Relaxed structures: MgAl2Se4 on ZrSe3

In the stack, the two sheets are strained by up to about 3% to share a cell.

The stack (Al20Mg10Se76Zr12), relaxed in r2SCAN+rVV10:
118
Lattice="6.6648 0 0 -0.2108 18.9733 0 0 0 33.3255" pbc="T T F"
Se 3.208 1.281 7.028
Se 5.392 4.44 7.029
Se 3.464 5.78 7.05
Se 0.917 7.603 7.03
Se 3.102 10.766 7.028
Se 1.172 12.104 7.05
Se 5.287 13.928 7.029
Se 3.359 15.267 7.049
Se 0.811 17.089 7.03
Se 5.546 18.427 7.05
Se 1.278 2.618 7.05
Se 5.652 8.94 7.05
Zr 1.159 0.363 8.649
Zr 3.237 13.011 8.649
Zr 3.344 3.525 8.652
Zr 5.531 6.686 8.65
Zr 1.052 9.848 8.651
Zr 5.426 16.173 8.65
Se 5.584 1.943 9.616
Se 1.108 5.108 9.619
Se 3.293 8.265 9.62
Se 5.474 11.43 9.616
Se 1.004 14.588 9.616
Se 3.186 17.757 9.617
Se 2.256 1.94 10.615
Se 4.442 5.105 10.617
Se -0.037 8.263 10.616
Se 2.149 11.427 10.616
Se 4.336 14.587 10.615
Se -0.141 17.753 10.614
Zr 4.494 0.366 11.58
Zr 0.021 3.525 11.579
Zr 2.205 6.682 11.59
Zr 4.383 9.845 11.581
Zr -0.088 13.002 11.578
Zr 2.101 16.17 11.577
Se 0.034 15.259 13.146
Se 6.562 1.273 13.173
Se 4.64 2.623 13.187
Se 2.079 4.423 13.197
Se 0.152 5.765 13.21
Se 4.271 7.601 13.198
Se 2.33 8.923 13.2
Se 6.45 10.732 13.157
Se 4.533 12.088 13.22
Se 1.962 13.916 13.205
Se 4.171 17.079 13.159
Se 2.24 18.415 13.222
Se 0.315 0.167 16.736
Se 3.622 2.065 16.735
Se 0.271 3.963 16.722
Se 3.587 5.866 16.716
Se 0.237 7.77 16.713
Se 3.555 9.672 16.725
Se 0.2 11.571 16.74
Se 3.51 13.465 16.736
Se 0.154 15.357 16.76
Se 3.458 17.251 16.757
Al 2.526 0.168 17.815
Al 5.841 2.063 17.809
Al 2.487 3.964 17.801
Al 5.802 5.862 17.799
Al 2.45 7.762 17.798
Al 5.765 9.657 17.803
Al 2.414 11.559 17.811
Al 5.717 13.452 17.817
Al 2.367 15.344 17.824
Al 5.674 17.247 17.822
Se 2.51 0.164 20.094
Se 5.822 2.052 20.09
Se 2.461 3.953 20.083
Se 5.782 5.851 20.081
Se 2.429 7.744 20.081
Se 5.739 9.649 20.084
Se 2.386 11.538 20.092
Se 5.688 13.437 20.096
Se 2.344 15.336 20.102
Se 5.655 17.232 20.1
Mg 3.605 2.073 21.541
Mg 3.563 5.85 21.541
Mg 0.208 7.774 21.533
Mg 0.167 11.56 21.541
Mg 0.125 15.337 21.543
Mg 3.436 17.261 21.535
Mg 0.305 0.159 21.555
Mg 0.247 3.967 21.557
Mg 3.532 9.645 21.554
Mg 3.473 13.453 21.559
Se 4.761 0.189 22.993
Se 1.409 2.078 22.995
Se 4.716 3.975 22.995
Se 1.364 5.879 22.99
Se 4.679 7.762 22.992
Se 1.324 9.674 22.991
Se 4.636 11.563 22.995
Se 1.278 13.461 22.998
Se 4.591 15.366 22.994
Se 1.242 17.249 22.995
Al 4.756 0.17 25.271
Al 1.402 2.067 25.274
Al 4.713 3.964 25.275
Al 1.361 5.862 25.27
Al 4.672 7.76 25.272
Al 1.318 9.657 25.271
Al 4.63 11.554 25.274
Al 1.275 13.451 25.276
Al 4.588 15.348 25.272
Al 1.235 17.246 25.273
Se 0.305 0.164 26.348
Se 0.263 3.958 26.349
Se 3.573 5.856 26.349
Se 0.222 7.752 26.348
Se 3.532 9.65 26.348
Se 3.49 13.445 26.35
Se 3.449 17.239 26.349
Se 3.616 2.06 26.35
Se 0.178 11.547 26.351
Se 0.136 15.342 26.35
